Relaxed crystal structures

Sr3TiTcO7 (I4mm), relaxed in r2SCAN+U:
{"group": "I4mm", "cell": {"a": 3.923, "c": 20.466}, "sites": [["Sr", "2a", 0, 0, 0], ["Sr", "2a", 0, 0, 0.1874], ["Sr", "2a", 0, 0, 0.3699], ["Ti", "2a", 0, 0, 0.7838], ["Tc", "2a", 0, 0, 0.5883], ["O", "2a", 0, 0, 0.4891], ["O", "2a", 0, 0, 0.6874], ["O", "2a", 0, 0, 0.879], ["O", "4b", 0, 0.5, 0.0891], ["O", "4b", 0, 0.5, 0.2823]]}

KFe3TiO7 (P312), relaxed in r2SCAN+U:
{"group": "P312", "cell": {"a": 5.119, "c": 7.041}, "sites": [["K", "1a", 0, 0, 0], ["Fe", "1b", 0, 0, 0.5], ["Fe", "2h", "1/3", "2/3", 0.2584], ["Ti", "1f", "2/3", "1/3", 0.5], ["O", "1c", "1/3", "2/3", 0], ["O", "6l", 0.3386, 0.0199, 0.345]]}

NaFe3TiO7 (C2), relaxed in r2SCAN+U:
{"group": "C2", "cell": {"a": 5.129, "b": 8.843, "c": 6.965, "beta": 90.24}, "sites": [["Na", "2a", 0, 0, 0], ["Fe", "2b", 0, 0.7294, 0.5], ["Fe", "4c", 0.0052, 0.3957, 0.7409], ["Ti", "2b", 0, 0.064, 0.5], ["O", "2a", 0, 0.4073, 0], ["O", "4c", 0.1405, 0.9001, 0.3361], ["O", "4c", 0.168, 0.2195, 0.3449], ["O", "4c", 0.1802, 0.5675, 0.3471]]}

TlFe3TiO7 (P312), relaxed in r2SCAN+U:
{"group": "P312", "cell": {"a": 5.121, "c": 7.133}, "sites": [["Tl", "1a", 0, 0, 0], ["Fe", "1b", 0, 0, 0.5], ["Fe", "2h", "1/3", "2/3", 0.2574], ["Ti", "1f", "2/3", "1/3", 0.5], ["O", "1c", "1/3", "2/3", 0], ["O", "6l", 0.3392, 0.018, 0.3478]]}

Pb2TiTcO6 (Amm2), relaxed in r2SCAN+U:
{"group": "Amm2", "cell": {"a": 7.943, "b": 5.601, "c": 5.657}, "sites": [["Tc", "2a", 0, 0, 0.018], ["Ti", "2b", 0.5, 0, 0.0376], ["Pb", "4c", 0.2539, 0, 0.5594], ["O", "4c", 0.2547, 0, 1.0018], ["O", "4d", 0, 0.2548, 0.2603], ["O", "4e", 0.5, 0.2551, 0.2503]]}
